Relaxed structures: C2/m NbAs2(20-1) on Pnma PtSi(101)

5 cells of NbAs2(20-1) on 4 of PtSi(101), with [1-12] along [010]; the film is strained by +2.8% and −1.9% in the plane and −0.1% along its normal. The learned potential PET-MAD placed the film on the substrate, for up to three pairs of terminations. DFT then relaxed up to 6 Å on each side of the interface, with the rest of the substrate held and the rest of the film rigid, and the same atoms of each slab alone.

The interface (60 As, 30 Nb, 48 Pt and 48 Si atoms), relaxed in r2SCAN+rVV10:
186
Lattice="-7.2123 0 0 -3.6061 -16.3295 0 0 0 38.4" pbc="T T F"
Si -6.311 -10.387 6.976
Si -2.705 -10.387 6.976
Si -6.311 -2.222 6.976
Si -2.705 -2.222 6.976
Pt -9.918 -16.126 7.108
Pt -6.312 -16.126 7.108
Pt -8.12 -11.976 7.071
Pt -4.514 -11.976 7.071
Pt -6.312 -7.961 7.108
Pt -2.706 -7.961 7.108
Pt -4.514 -3.811 7.071
Pt -0.908 -3.811 7.071
Si -9.919 -13.752 7.637
Si -6.313 -13.752 7.637
Si -6.313 -5.588 7.637
Si -2.707 -5.588 7.637
Si -8.114 -15.845 8.542
Si -4.507 -15.845 8.542
Si -8.114 -7.681 8.542
Si -4.508 -7.681 8.542
Si -8.106 -11.099 9.216
Si -4.5 -11.099 9.216
Si -4.5 -2.934 9.216
Si -0.893 -2.934 9.216
Pt -8.121 -13.54 9.471
Pt -4.515 -13.54 9.471
Pt -6.302 -9.525 9.499
Pt -2.696 -9.525 9.499
Pt -8.121 -5.375 9.471
Pt -4.515 -5.375 9.471
Pt -6.302 -1.36 9.499
Pt -2.696 -1.36 9.499
Pt -8.108 -15.934 10.993
Pt -4.502 -15.934 10.993
Pt -8.108 -7.77 10.993
Pt -4.502 -7.77 10.993
Pt -6.316 -11.881 11.054
Pt -2.71 -11.881 11.054
Pt -6.316 -3.716 11.054
Pt -2.71 -3.716 11.054
Si -9.914 -14.294 11.171
Si -6.308 -14.294 11.171
Si -6.308 -6.129 11.171
Si -2.702 -6.129 11.171
Si -6.311 -9.506 11.873
Si -2.705 -9.506 11.873
Si -6.311 -1.341 11.873
Si -2.705 -1.341 11.873
Si -8.114 -11.586 12.645
Si -4.508 -11.586 12.645
Si -4.508 -3.422 12.645
Si -0.901 -3.422 12.645
Si -8.102 -14.951 13.332
Si -4.512 -14.925 13.333
Si -8.134 -6.767 13.333
Si -4.517 -6.79 13.328
Pt -9.909 -13.292 13.486
Pt -6.329 -13.309 13.531
Pt -8.127 -9.196 13.471
Pt -4.524 -9.211 13.451
Pt -6.307 -5.12 13.512
Pt -2.723 -5.123 13.515
Pt -4.491 -1.031 13.497
Pt -0.89 -0.999 13.48
Pt -9.896 -15.574 15.013
Pt -4.497 -11.582 15.002
Pt -6.362 -7.464 14.973
Pt -2.768 -7.527 15.005
Pt -0.912 -3.338 15.023
Pt -6.262 -15.635 15.112
Pt -8.14 -11.587 15.071
Pt -4.513 -3.432 15.064
Si -6.322 -9.952 15.153
Si -2.73 -1.765 15.247
Si -6.293 -1.743 15.194
Si -2.713 -9.932 15.296
Si -2.741 -5.2 15.931
Si -9.877 -13.291 15.966
Si -6.298 -13.293 15.979
Si -6.247 -5.169 15.987
Si -8.1 -15.323 16.808
Si -4.566 -7.234 16.774
Si -8.196 -7.285 16.916
Si -4.502 -15.352 16.985
Si -4.559 -10.521 17.314
Pt -6.331 -8.923 17.257
Pt -8.13 -4.883 17.329
Pt -6.258 -0.698 17.313
Si -0.847 -2.313 17.368
Pt -2.831 -0.819 17.434
Pt -4.47 -12.923 17.481
Si -8.171 -10.525 17.469
Pt -2.77 -8.868 17.494
Si -4.562 -2.417 17.482
Pt -8.077 -13.05 17.575
Pt -4.425 -4.926 17.584
As -6.135 -12.413 19.45
As -5.615 -15.712 19.499
As -10.086 -13.175 19.538
As -6.906 -9.057 19.603
As -4.271 -6.611 19.598
As -7.699 -5.778 19.571
As -3.476 -9.976 19.708
As -4.997 -3.461 19.667
As -1.184 -2.587 19.671
As -5.818 -0.172 19.719
Nb -7.833 -14.417 20.286
Nb -8.434 -11.186 20.27
Nb -2.014 -7.892 20.335
Nb -3.468 -1.391 20.348
Nb -2.712 -4.638 20.376
Nb -4.95 -13.787 21.369
Nb -5.639 -10.519 21.388
Nb -6.374 -7.212 21.397
Nb -0.648 -0.688 21.439
Nb -7.094 -3.967 21.453
As -3.323 -11.726 21.946
As -9.848 -14.935 21.985
As -4.056 -8.42 21.982
As -4.762 -5.153 21.98
As -5.523 -1.847 21.999
As -6.587 -15.855 22.221
As -7.257 -12.611 22.2
As -7.96 -9.327 22.237
As -1.479 -6.067 22.255
As -2.232 -2.8 22.267
As -5.243 -13.851 24.112
As -5.961 -10.589 24.118
As -6.681 -7.321 24.123
As -7.397 -4.052 24.142
As -0.914 -0.782 24.136
As -9.14 -14.772 24.35
As -2.649 -11.506 24.35
As -3.37 -8.241 24.35
As -4.092 -4.975 24.35
As -4.813 -1.709 24.35
Nb -6.828 -15.946 24.949
Nb -7.549 -12.68 24.949
Nb -8.27 -9.414 24.949
Nb -1.779 -6.148 24.949
Nb -2.5 -2.882 24.949
Nb -3.991 -15.261 26.035
Nb -4.712 -11.995 26.035
Nb -5.434 -8.729 26.035
Nb -6.155 -5.463 26.035
Nb -6.876 -2.197 26.035
As -9.612 -13.175 26.63
As -3.121 -9.909 26.63
As -3.842 -6.643 26.63
As -4.564 -3.377 26.63
As -5.285 -0.111 26.63
As -6.313 -14.094 26.861
As -7.034 -10.829 26.861
As -7.756 -7.563 26.861
As -1.265 -4.297 26.861
As -1.986 -1.031 26.861
As -4.26 -15.343 28.722
As -4.981 -12.077 28.722
As -5.703 -8.811 28.722
As -6.424 -5.545 28.722
As -7.145 -2.279 28.722
As -8.186 -16.269 29.015
As -8.907 -13.003 29.015
As -2.416 -9.737 29.015
As -3.137 -6.471 29.015
As -3.858 -3.205 29.015
Nb -6.583 -14.179 29.58
Nb -7.304 -10.913 29.58
Nb -8.026 -7.647 29.58
Nb -1.535 -4.381 29.58
Nb -2.256 -1.116 29.58
Nb -3.767 -13.511 30.612
Nb -4.489 -10.245 30.612
Nb -5.21 -6.979 30.612
Nb -5.931 -3.713 30.612
Nb -6.652 -0.447 30.612
As -8.71 -14.711 31.205
As -9.431 -11.445 31.205
As -2.94 -8.179 31.205
As -3.661 -4.913 31.205
As -4.383 -1.647 31.205
As -5.251 -15.579 31.467
As -5.972 -12.313 31.467
As -6.694 -9.047 31.467
As -7.415 -5.782 31.467
As -0.924 -2.516 31.467

The strained slab of C2/m NbAs2(20-1) alone (60 As and 30 Nb atoms), relaxed in r2SCAN+rVV10:
90
Lattice="-7.2123 0 0 -3.6061 -16.3295 0 0 0 25.6" pbc="T T F"
As -5.558 -15.689 6.784
As -6.279 -12.423 6.783
As -7 -9.157 6.783
As -7.721 -5.891 6.784
As -1.23 -2.625 6.784
As -10.041 -13.281 7.058
As -3.55 -10.015 7.057
As -4.271 -6.75 7.058
As -4.992 -3.483 7.057
As -5.713 -0.217 7.058
Nb -7.765 -14.487 7.681
Nb -8.486 -11.221 7.681
Nb -1.995 -7.955 7.681
Nb -2.716 -4.689 7.681
Nb -3.438 -1.423 7.681
Nb -5.002 -13.832 8.693
Nb -5.723 -10.566 8.693
Nb -6.445 -7.3 8.693
Nb -7.166 -4.034 8.693
Nb -0.675 -0.768 8.693
As -9.879 -15.008 9.207
As -3.388 -11.742 9.207
As -4.109 -8.476 9.207
As -4.831 -5.211 9.207
As -5.552 -1.945 9.207
As -6.552 -15.91 9.557
As -7.273 -12.645 9.557
As -7.994 -9.379 9.557
As -1.503 -6.113 9.557
As -2.224 -2.847 9.557
As -5.247 -13.903 11.428
As -5.968 -10.637 11.428
As -6.69 -7.372 11.428
As -7.411 -4.106 11.428
As -0.92 -0.84 11.428
As -9.152 -14.826 11.663
As -2.661 -11.56 11.663
As -3.382 -8.295 11.663
As -4.103 -5.029 11.663
As -4.824 -1.763 11.663
Nb -6.839 -16 12.262
Nb -7.56 -12.734 12.262
Nb -8.282 -9.468 12.262
Nb -1.791 -6.202 12.262
Nb -2.512 -2.937 12.262
Nb -4.003 -15.315 13.348
Nb -4.724 -12.049 13.348
Nb -5.445 -8.783 13.348
Nb -6.166 -5.517 13.348
Nb -6.887 -2.251 13.348
As -9.624 -13.229 13.943
As -3.133 -9.963 13.943
As -3.854 -6.697 13.943
As -4.575 -3.431 13.943
As -5.296 -0.165 13.943
As -6.325 -14.148 14.174
As -7.046 -10.883 14.174
As -7.767 -7.617 14.174
As -1.276 -4.351 14.174
As -1.997 -1.085 14.174
As -4.272 -15.397 16.035
As -4.993 -12.131 16.035
As -5.714 -8.865 16.035
As -6.435 -5.599 16.035
As -7.157 -2.333 16.035
As -8.197 -16.323 16.328
As -8.918 -13.057 16.328
As -2.427 -9.791 16.328
As -3.148 -6.525 16.328
As -3.87 -3.259 16.328
Nb -6.595 -14.233 16.893
Nb -7.316 -10.967 16.893
Nb -8.037 -7.701 16.893
Nb -1.546 -4.436 16.893
Nb -2.267 -1.17 16.893
Nb -3.779 -13.565 17.925
Nb -4.5 -10.299 17.925
Nb -5.221 -7.033 17.925
Nb -5.942 -3.767 17.925
Nb -6.664 -0.501 17.925
As -8.722 -14.765 18.518
As -9.443 -11.499 18.518
As -2.952 -8.233 18.518
As -3.673 -4.967 18.518
As -4.394 -1.701 18.518
As -5.263 -15.633 18.78
As -5.984 -12.367 18.78
As -6.705 -9.101 18.78
As -7.426 -5.836 18.78
As -0.935 -2.57 18.78
